Relaxed structures: Fm-3m Cs2TeBr6(100) on Pm-3m SrTiO3(100)

1 cell of Cs2TeBr6(100) on 4 of SrTiO3(100), with [01-1] along [010]; the film is strained by +1.5% and +1.5% in the plane and −1.3% along its normal. The learned potential PET-MAD placed the film on the substrate, for up to three pairs of terminations. DFT then relaxed up to 6 Å on each side of the interface, with the rest of the substrate held and the rest of the film rigid, and the same atoms of each slab alone.

The interface (24 Br, 8 Cs, 60 O, 20 Sr, 4 Te and 20 Ti atoms), relaxed in r2SCAN+rVV10:
136
Lattice="7.804 0 0 0 7.804 0 0 0 56" pbc="T T F"
O 1.989 0.035 7.096
O 5.891 0.035 7.096
O 0.046 1.979 7.102
O 3.948 1.979 7.102
O 1.989 3.937 7.096
O 5.891 3.937 7.096
O 0.046 5.881 7.102
O 3.948 5.881 7.102
Ti 1.89 1.905 7.19
Ti 5.792 1.905 7.19
Ti 1.89 5.806 7.19
Ti 5.792 5.806 7.19
Sr 3.867 3.886 8.93
Sr 7.769 3.886 8.93
Sr 3.867 7.787 8.93
Sr 7.769 7.787 8.93
O 1.97 1.957 9.03
O 5.872 1.957 9.03
O 1.97 5.859 9.03
O 5.872 5.859 9.03
O 1.979 0.001 10.981
O 5.881 0.001 10.981
Ti 1.908 1.948 10.998
Ti 5.81 1.948 10.998
O 0.022 1.952 10.981
O 3.924 1.952 10.981
O 1.979 3.902 10.981
O 5.881 3.902 10.981
Ti 1.908 5.85 10.998
Ti 5.81 5.85 10.998
O 0.022 5.854 10.981
O 3.924 5.854 10.981
Sr 0 0 12.92
Sr 3.902 0 12.92
O 1.951 1.951 12.92
O 5.853 1.951 12.92
Sr 0 3.902 12.92
Sr 3.902 3.902 12.92
O 1.951 5.853 12.92
O 5.853 5.853 12.92
O 1.951 0 14.871
O 5.853 0 14.871
O 0 1.951 14.871
Ti 1.951 1.951 14.871
O 3.902 1.951 14.871
Ti 5.853 1.951 14.871
O 1.951 3.902 14.871
O 5.853 3.902 14.871
O 0 5.853 14.871
Ti 1.951 5.853 14.871
O 3.902 5.853 14.871
Ti 5.853 5.853 14.871
Sr 0 0 16.822
Sr 3.902 0 16.822
O 1.951 1.951 16.822
O 5.853 1.951 16.822
Sr 0 3.902 16.822
Sr 3.902 3.902 16.822
O 1.951 5.853 16.822
O 5.853 5.853 16.822
O 1.951 0 18.773
O 5.853 0 18.773
O 0 1.951 18.773
Ti 1.951 1.951 18.773
O 3.902 1.951 18.773
Ti 5.853 1.951 18.773
O 1.951 3.902 18.773
O 5.853 3.902 18.773
O 0 5.853 18.773
Ti 1.951 5.853 18.773
O 3.902 5.853 18.773
Ti 5.853 5.853 18.773
O 1.95 1.953 20.715
O 5.851 1.953 20.711
Sr 3.897 3.909 20.676
Sr 7.802 3.904 20.668
O 2.004 5.853 20.721
O 5.803 5.853 20.714
Sr 3.898 7.798 20.678
Sr 7.802 7.803 20.67
O 0.002 5.832 22.564
O 5.859 0.001 22.665
O 3.897 1.931 22.668
Ti 1.954 1.954 22.714
Ti 5.834 1.954 22.704
O 7.801 1.973 22.659
O 1.979 3.906 22.687
O 5.815 3.904 22.671
Ti 1.933 5.856 22.736
Ti 5.849 5.856 22.725
O 1.936 7.803 22.683
O 3.898 5.876 22.81
Sr 7.782 0.025 24.365
Sr 7.784 3.888 24.365
Sr 3.897 0.04 24.477
Sr 3.898 3.874 24.476
O 1.96 1.951 24.62
O 5.84 1.95 24.608
O 6.044 5.855 24.607
O 1.772 5.855 24.65
Br 4.242 5.885 27.229
Cs 0.442 5.884 27.633
Br 2.315 0.041 30.021
Br 6.176 0.03 29.983
Br 2.316 3.987 30.05
Br 6.176 3.998 30.01
Te 4.245 5.917 30.001
Br 0.335 2.017 32.652
Cs 4.252 2.018 32.651
Cs 0.34 5.926 32.699
Br 4.259 5.932 32.69
Br 2.281 0.115 35.364
Br 6.232 0.085 35.366
Te 0.34 2.02 35.364
Br 6.209 3.931 35.365
Br 2.249 3.957 35.362
Cs 4.244 2.024 38.049
Cs 0.341 5.923 38.047
Br 4.242 5.924 38.022
Br 0.342 2.022 38.074
Br 2.307 0.029 40.733
Br 6.152 0.054 40.73
Br 2.33 3.987 40.734
Br 6.183 4.017 40.732
Te 4.242 5.922 40.733
Cs 4.247 2.015 43.388
Br 4.244 5.923 43.446
Br 0.345 2.02 43.464
Cs 0.35 5.922 43.457
Br 2.277 0.108 46.106
Br 6.226 0.103 46.11
Br 2.272 3.934 46.108
Br 6.218 3.932 46.109
Te 0.346 2.022 46.167
Cs 4.249 2.015 48.448
Br 0.35 2.025 48.909

The strained slab of Fm-3m Cs2TeBr6(100) alone (24 Br, 8 Cs and 4 Te atoms), relaxed in r2SCAN+rVV10:
36
Lattice="7.804 0 0 0 7.804 0 0 0 35.84" pbc="T T F"
Br 4.245 5.928 7.059
Cs 0.341 5.918 7.521
Te 4.241 5.932 9.802
Br 2.31 0.04 9.854
Br 6.169 0.039 9.855
Br 2.314 4.011 9.865
Br 6.17 4.016 9.866
Br 0.332 2.027 12.521
Cs 4.242 2.026 12.507
Br 4.243 5.936 12.505
Cs 0.342 5.927 12.58
Br 2.273 0.124 15.236
Br 6.224 0.094 15.238
Te 0.332 2.03 15.236
Br 6.201 3.941 15.237
Br 2.241 3.966 15.234
Br 0.333 2.031 17.946
Cs 4.235 2.033 17.921
Cs 0.333 5.932 17.919
Br 4.234 5.933 17.894
Br 2.299 0.039 20.605
Br 6.143 0.064 20.602
Br 2.322 3.996 20.606
Br 6.175 4.026 20.604
Te 4.234 5.931 20.604
Br 0.337 2.029 23.336
Cs 4.239 2.024 23.26
Cs 0.342 5.931 23.329
Br 4.236 5.932 23.318
Br 2.269 0.117 25.977
Br 6.217 0.112 25.982
Te 0.338 2.031 26.039
Br 2.264 3.943 25.979
Br 6.209 3.941 25.981
Cs 4.24 2.024 28.32
Br 0.342 2.034 28.781

The interface (24 Br, 8 Cs, 60 O, 20 Sr, 4 Te and 20 Ti atoms), relaxed in r2SCAN+rVV10:
136
Lattice="7.804 0 0 0 7.804 0 0 0 56" pbc="T T F"
O 1.948 1.948 7.14
O 5.85 1.948 7.14
O 1.948 5.85 7.14
O 5.85 5.85 7.14
Sr 0.004 0.002 7.349
Sr 3.906 0.002 7.349
Sr 0.004 3.904 7.349
Sr 3.906 3.904 7.349
Ti 1.952 1.952 9.041
Ti 5.854 1.952 9.041
Ti 1.952 5.854 9.041
Ti 5.854 5.854 9.041
O 3.901 1.949 9.086
O 7.803 1.949 9.086
O 1.95 3.9 9.085
O 5.852 3.9 9.085
O 3.901 5.851 9.086
O 7.803 5.851 9.086
O 1.95 7.802 9.085
O 5.852 7.802 9.085
Sr 0.002 0.001 11.094
Sr 3.904 0.001 11.094
O 1.95 1.949 11.052
O 5.852 1.949 11.052
Sr 0.002 3.903 11.094
Sr 3.904 3.903 11.094
O 1.95 5.851 11.052
O 5.852 5.851 11.052
O 1.951 0 12.987
O 5.853 0 12.987
O 0 1.951 12.987
Ti 1.951 1.951 12.987
O 3.902 1.951 12.987
Ti 5.853 1.951 12.987
O 1.951 3.902 12.987
O 5.853 3.902 12.987
O 0 5.853 12.987
Ti 1.951 5.853 12.987
O 3.902 5.853 12.987
Ti 5.853 5.853 12.987
Sr 0 0 14.938
Sr 3.902 0 14.938
O 1.951 1.951 14.938
O 5.853 1.951 14.938
Sr 0 3.902 14.938
Sr 3.902 3.902 14.938
O 1.951 5.853 14.938
O 5.853 5.853 14.938
O 1.951 0 16.889
O 5.853 0 16.889
O 0 1.951 16.889
Ti 1.951 1.951 16.889
O 3.902 1.951 16.889
Ti 5.853 1.951 16.889
O 1.951 3.902 16.889
O 5.853 3.902 16.889
O 0 5.853 16.889
Ti 1.951 5.853 16.889
O 3.902 5.853 16.889
Ti 5.853 5.853 16.889
Sr 0 0 18.84
Sr 3.902 0 18.84
O 1.951 1.951 18.84
O 5.853 1.951 18.84
Sr 0 3.902 18.84
Sr 3.902 3.902 18.84
O 1.951 5.853 18.84
O 5.853 5.853 18.84
O 0.009 1.881 20.747
O 0.009 5.942 20.743
O 2.041 0.009 20.784
O 5.782 0.01 20.783
Ti 1.923 1.931 20.767
Ti 5.836 1.931 20.768
O 3.913 2.035 20.809
O 1.887 3.912 20.775
O 5.937 3.912 20.777
Ti 1.921 5.835 20.768
O 3.913 5.787 20.816
Ti 5.84 5.83 20.769
O 1.897 1.974 22.735
O 5.939 1.968 22.736
O 1.889 5.86 22.737
O 5.948 5.864 22.738
Sr 3.877 3.885 22.822
Sr 3.878 7.786 22.824
Sr 7.787 7.784 22.844
Sr 7.787 3.88 22.857
O 3.944 5.882 24.543
O 1.966 0.042 24.632
O 5.91 0.042 24.647
Ti 1.902 1.906 24.581
Ti 5.792 1.906 24.575
O 3.944 1.976 24.553
O 1.999 3.941 24.642
O 5.876 3.941 24.646
Ti 1.903 5.794 24.584
Ti 5.794 5.796 24.576
O 0.049 1.985 24.758
O 0.05 5.889 24.767
Br 3.903 7.764 27.263
Cs 7.8 7.788 27.573
Br 1.973 1.904 29.962
Br 5.835 1.905 29.963
Br 1.97 5.859 29.968
Br 5.84 5.86 29.97
Te 3.904 7.781 29.981
Br 0.002 3.881 32.605
Cs 3.906 3.882 32.604
Cs 0.004 7.786 32.652
Br 3.904 7.786 32.684
Br 5.895 1.947 35.319
Br 1.945 1.977 35.317
Te 0.004 3.882 35.317
Br 1.913 5.818 35.315
Br 5.872 5.793 35.317
Br 0.005 3.884 38.027
Cs 3.907 3.886 38.002
Cs 0.004 7.785 38
Br 3.906 7.786 37.975
Br 1.97 1.891 40.685
Br 5.815 1.916 40.683
Br 1.993 5.849 40.687
Br 5.847 5.879 40.685
Te 3.905 7.784 40.685
Cs 3.911 3.876 43.34
Br 0.009 3.882 43.417
Cs 0.013 7.784 43.409
Br 3.908 7.785 43.398
Br 1.94 1.97 46.058
Br 5.889 1.965 46.062
Te 0.01 3.884 46.119
Br 1.935 5.796 46.06
Br 5.881 5.794 46.062
Cs 3.912 3.877 48.4
Br 0.013 3.887 48.861
